Relaxed surfaces of BeF2 (R-3m)

Miller indices refer to the conventional cell with roughly a = 13.0 Å, c = 14.2 Å. A slab's termination, or an adsorbate's site, needn't be the most stable one. Unless it was free, the lattice is the bulk crystal's, which may come from another functional.

A (10-11) slab (24 Be and 48 F atoms), relaxed in r2SCAN+rVV10:
72
Lattice="8.9088 0 0 -0.7541 8.8768 0 0 0 31.0975" pbc="T T F"
F 0.677 7.247 6.877
Be 0.018 7.296 8.13
F 7.406 7.987 8.07
Be 7.513 0.28 8.629
F -0.269 5.94 8.889
F 6.08 0.23 9.022
F 8.274 1.505 8.995
F 0.676 8.241 9.243
F 3.671 0.475 9.828
F 0.196 3.711 10
Be 2.195 0.204 10.248
Be 0.083 2.21 10.237
Be -0.191 5.208 10.212
Be 5.109 0.224 10.273
F 1.458 1.564 10.439
F 7.33 5.241 10.927
F 4.508 7.729 10.964
F 5.61 1.338 11.22
F 0.845 5.879 11.162
F 8.073 1.892 11.447
F 1.465 8.322 11.608
Be 6.684 1.98 12.141
Be 1.454 6.878 12.17
Be 6.609 4.948 12.26
F 5.285 5.73 12.302
Be 4.35 6.947 12.306
F 6.308 3.442 12.397
F 2.906 6.459 12.477
F 7.512 5.38 13.443
F 6.753 1.204 13.469
F 0.638 6.87 13.482
F 4.72 7.903 13.468
F 7.234 7.88 13.541
Be 8.117 6.685 14.01
Be 5.964 8.64 14.019
F 8.129 6.621 15.546
F 5.918 8.67 15.552
Be 8.083 6.65 17.078
Be 5.93 8.606 17.087
F 8.048 5.21 17.628
F 0.418 7.387 17.629
F 6.813 7.411 17.557
F 4.5 8.421 17.616
F 7.289 1.034 17.655
F 2.232 8.831 18.621
F 8.493 2.972 18.701
F 0.607 0.684 18.795
Be 8.192 1.466 18.838
Be 0.788 8.344 18.792
Be 3.684 8.413 18.927
Be 8.117 4.434 18.956
F 3.673 6.968 19.49
F 6.728 4.522 19.651
F 5.047 0.535 19.936
F 0.282 5.076 19.878
F 0.63 7.562 20.133
F 7.471 1.173 20.17
F 4.434 4.85 20.659
Be 0.783 6.189 20.824
Be 3.697 6.21 20.849
Be 6.084 1.206 20.886
Be 5.809 4.204 20.861
F 5.696 2.703 21.097
F 2.222 5.939 21.269
F 4.462 7.05 21.854
F 6.527 4.909 22.103
F -0.188 6.184 22.076
F 6.161 0.474 22.209
Be 7.288 6.134 22.469
F 6.641 7.304 23.028
Be 5.12 7.995 22.968
F 4.461 8.043 24.221

A (0001) slab (60 Be and 120 F atoms), relaxed in r2SCAN+rVV10 with the first 66 atoms held:
180
Lattice="13.1213 0 0 6.5607 11.3634 0 0 0 36.8595" pbc="T T F"
F 4.193 2.421 14.2
F 8.928 2.421 14.2
F 6.561 6.521 14.2
F 6.561 1.58 14.331
F 4.648 4.892 14.331
F 8.473 4.892 14.331
Be 5.075 1.22 14.588
Be 8.047 1.22 14.588
Be 3.594 3.785 14.588
Be 9.528 3.785 14.588
Be 5.08 6.359 14.588
Be 8.042 6.359 14.588
F 4.884 0.884 16.086
F 8.237 0.884 16.086
F 3.207 3.788 16.086
F 9.914 3.788 16.086
F 4.884 6.692 16.086
F 8.237 6.692 16.086
Be 5.08 1.217 17.584
Be 8.042 1.217 17.584
Be 3.594 3.791 17.584
Be 9.528 3.791 17.584
Be 5.075 6.356 17.584
Be 8.047 6.356 17.584
F 4.648 2.684 17.841
F 8.473 2.684 17.841
F 6.561 5.996 17.841
F 6.561 1.054 17.972
F 4.193 5.155 17.972
F 8.928 5.155 17.972
F 4.225 0.258 18.43
F 8.896 0.258 18.43
F 2.336 3.53 18.43
F 10.786 3.53 18.43
F 4.671 7.576 18.43
F 8.45 7.576 18.43
F 13.121 2.734 18.888
F 8.928 9.997 18.888
F 17.315 9.997 18.888
F 1.912 1.104 19.019
F 11.209 1.104 19.019
F 6.561 9.155 19.019
Be 11.64 2.571 19.276
Be 14.602 2.571 19.276
Be 8.047 8.795 19.276
Be 18.196 8.795 19.276
Be 9.528 11.36 19.276
Be 16.715 11.36 19.276
F 3.353 0 20.774
F 9.768 0 20.774
F 1.677 2.904 20.774
F 11.445 2.904 20.774
F 4.884 8.459 20.774
F 8.237 8.459 20.774
Be 2.967 0.003 22.272
Be 10.154 0.003 22.272
Be 1.486 2.568 22.272
Be 11.635 2.568 22.272
Be 5.08 8.793 22.272
Be 8.042 8.793 22.272
F 13.121 2.208 22.529
F 8.473 10.259 22.529
F 17.77 10.259 22.529
F 2.367 1.367 22.659
F 10.754 1.367 22.659
F 6.561 8.63 22.659
F 13.121 2.304 7.973
F 8.556 10.211 7.973
F 17.687 10.211 7.973
F 2.097 1.211 9.079
F 11.024 1.211 9.079
Be 12.019 2.371 9.096
Be 14.223 2.371 9.096
F 11.305 3.728 9.147
F 14.937 3.728 9.147
F 8.881 7.927 9.147
F 17.361 7.927 9.147
F 6.561 8.942 9.079
Be 8.063 9.224 9.096
Be 18.18 9.224 9.096
Be 9.165 11.132 9.096
F 10.697 11.072 9.147
F 15.545 11.072 9.147
Be 17.078 11.132 9.096
F 10.731 6.195 9.413
F 15.512 6.195 9.413
F 13.121 10.336 9.413
F 13.121 5.417 9.692
F 11.252 8.655 9.692
F 14.991 8.655 9.692
Be 11.629 5.042 9.91
Be 14.614 5.042 9.91
Be 10.181 7.55 9.91
Be 16.062 7.55 9.91
Be 11.673 10.135 9.91
Be 14.569 10.135 9.91
F 13.121 2.285 10.235
F 8.54 10.221 10.235
F 17.703 10.221 10.235
F 11.38 4.801 11.416
F 14.863 4.802 11.416
F 9.848 7.454 11.416
F 16.395 7.455 11.416
F 11.59 10.471 11.416
F 14.653 10.471 11.416
Be 11.635 5.031 12.926
Be 14.607 5.032 12.926
Be 10.175 7.561 12.926
Be 16.068 7.561 12.926
Be 11.661 10.135 12.926
Be 14.582 10.135 12.926
F 13.121 4.817 13.254
F 11.236 6.487 13.284
F 15.007 6.487 13.284
F 10.732 8.955 13.254
F 15.511 8.955 13.254
F 13.121 9.753 13.284
F 4.668 0.004 13.738
F 8.453 0.004 13.738
F 2.337 4.041 13.738
F 10.784 4.041 13.738
F 4.23 7.319 13.738
F 8.892 7.319 13.738
F 11.229 3.784 23.122
F 15.014 3.784 23.122
F 8.891 7.832 23.122
F 17.351 7.832 23.122
F 10.784 11.11 23.122
F 15.459 11.111 23.122
F 13.121 5.398 23.576
F 10.732 6.196 23.606
F 15.511 6.196 23.606
F 11.235 8.664 23.576
F 15.007 8.664 23.576
F 13.121 10.335 23.606
Be 11.661 5.017 23.933
Be 14.582 5.017 23.933
Be 10.175 7.59 23.933
Be 16.068 7.59 23.933
Be 11.635 10.12 23.933
Be 14.607 10.12 23.933
F 11.59 4.681 25.443
F 14.653 4.68 25.443
F 9.848 7.697 25.443
F 16.394 7.697 25.443
F 11.38 10.35 25.443
F 14.863 10.35 25.443
F 6.561 1.503 26.624
F 4.582 4.93 26.624
F 8.54 4.93 26.624
Be 11.673 5.017 26.95
Be 14.569 5.016 26.95
Be 10.181 7.601 26.95
Be 16.062 7.601 26.95
Be 11.629 10.109 26.95
Be 14.614 10.109 26.95
F 11.252 6.496 27.167
F 14.991 6.496 27.167
F 13.121 9.734 27.167
F 13.121 4.815 27.446
F 10.731 8.956 27.446
F 15.512 8.956 27.446
F 4.745 0.059 27.713
F 8.377 0.06 27.713
F 2.424 4.079 27.713
F 10.697 4.079 27.713
F 4.24 7.225 27.713
F 8.881 7.225 27.713
Be 5.459 1.417 27.763
Be 7.663 1.417 27.763
F 4.464 2.577 27.78
F 8.658 2.577 27.78
Be 3.956 4.019 27.763
Be 9.165 4.019 27.763
Be 5.058 5.928 27.763
Be 8.063 5.928 27.763
F 6.561 6.209 27.78
F 6.561 1.484 28.886
F 4.565 4.94 28.886
F 8.556 4.94 28.886
